Relaxed crystal structures

BaRe2P2 (I4/mmm), relaxed in r2SCAN:
{"group": "I4/mmm", "cell": {"a": 3.959, "c": 13.05}, "sites": [["Ba", "2a", 0, 0, 0], ["Re", "4d", 0, 0.5, 0.25], ["P", "4e", 0, 0, 0.3518]]}

Ta4ReP5 (I4/m), relaxed in r2SCAN:
{"group": "I4/m", "cell": {"a": 8.08, "c": 4.904}, "sites": [["Re", "2a", 0, 0, 0], ["Ta", "8h", 0.2343, 0.3737, 0], ["P", "2b", 0, 0, 0.5], ["P", "8h", 0.3138, 0.0792, 0]]}

TaP (Fm-3m), relaxed in r2SCAN:
{"group": "Fm-3m", "cell": {"a": 5.044}, "sites": [["Ta", "4a", 0, 0, 0], ["P", "4b", 0.5, 0.5, 0.5]]}

CdSn5P4 (I4/m), relaxed in PBEsol:
{"group": "I4/m", "cell": {"a": 8.866, "c": 5.586}, "sites": [["Cd", "2a", 0, 0, 0], ["Sn", "8h", 0.1811, 0.3935, 0], ["Sn", "2b", 0, 0, 0.5], ["P", "8h", 0.3049, 0.1053, 0]]}

Zr5CdP4 (P-3m1), relaxed in r2SCAN:
{"group": "P-3m1", "cell": {"a": 3.691, "c": 16.649}, "sites": [["Zr", "1a", 0, 0, 0], ["P", "2d", "1/3", "2/3", 0.0939], ["Zr", "2d", "2/3", "1/3", 0.1892], ["P", "2c", 0, 0, 0.2805], ["Zr", "2d", "1/3", "2/3", 0.3639], ["Cd", "1b", 0, 0, 0.5]]}

BaRe2P2 (I4/mmm), relaxed in PBEsol:
{"group": "I4/mmm", "cell": {"a": 3.964, "c": 12.595}, "sites": [["Ba", "2a", 0, 0, 0], ["Re", "4d", 0, 0.5, 0.25], ["P", "4e", 0, 0, 0.3537]]}

ZnSi5P4 (I4/m), relaxed in PBEsol:
{"group": "I4/m", "cell": {"a": 7.873, "c": 4.91}, "sites": [["Zn", "2a", 0, 0, 0], ["Si", "8h", 0.1943, 0.3924, 0], ["Si", "2b", 0, 0, 0.5], ["P", "8h", 0.3149, 0.1072, 0]]}

ZnSi5P4 (I4/m), relaxed in r2SCAN:
{"group": "I4/m", "cell": {"a": 7.935, "c": 4.929}, "sites": [["Zn", "2a", 0, 0, 0], ["Si", "8h", 0.1947, 0.3931, 0], ["Si", "2b", 0, 0, 0.5], ["P", "8h", 0.3172, 0.1084, 0]]}

YCdSn3P5 (R3m), relaxed in r2SCAN:
{"group": "R3m", "cell": {"a": 3.922, "c": 48.364}, "sites": [["Y", "3a", 0, 0, 0], ["Sn", "3a", 0, 0, 0.4023], ["Cd", "3a", 0, 0, 0.7999], ["Sn", "3a", 0, 0, 0.198], ["Sn", "3a", 0, 0, 0.5981], ["P", "3a", 0, 0, 0.7014], ["P", "3a", 0, 0, 0.0993], ["P", "3a", 0, 0, 0.5009], ["P", "3a", 0, 0, 0.8975], ["P", "3a", 0, 0, 0.298]]}

CaRe2P2 (I4/mmm), relaxed in r2SCAN:
{"group": "I4/mmm", "cell": {"a": 4.124, "c": 9.81}, "sites": [["Ca", "2a", 0, 0, 0], ["Re", "4d", 0, 0.5, 0.25], ["P", "4e", 0, 0, 0.367]]}
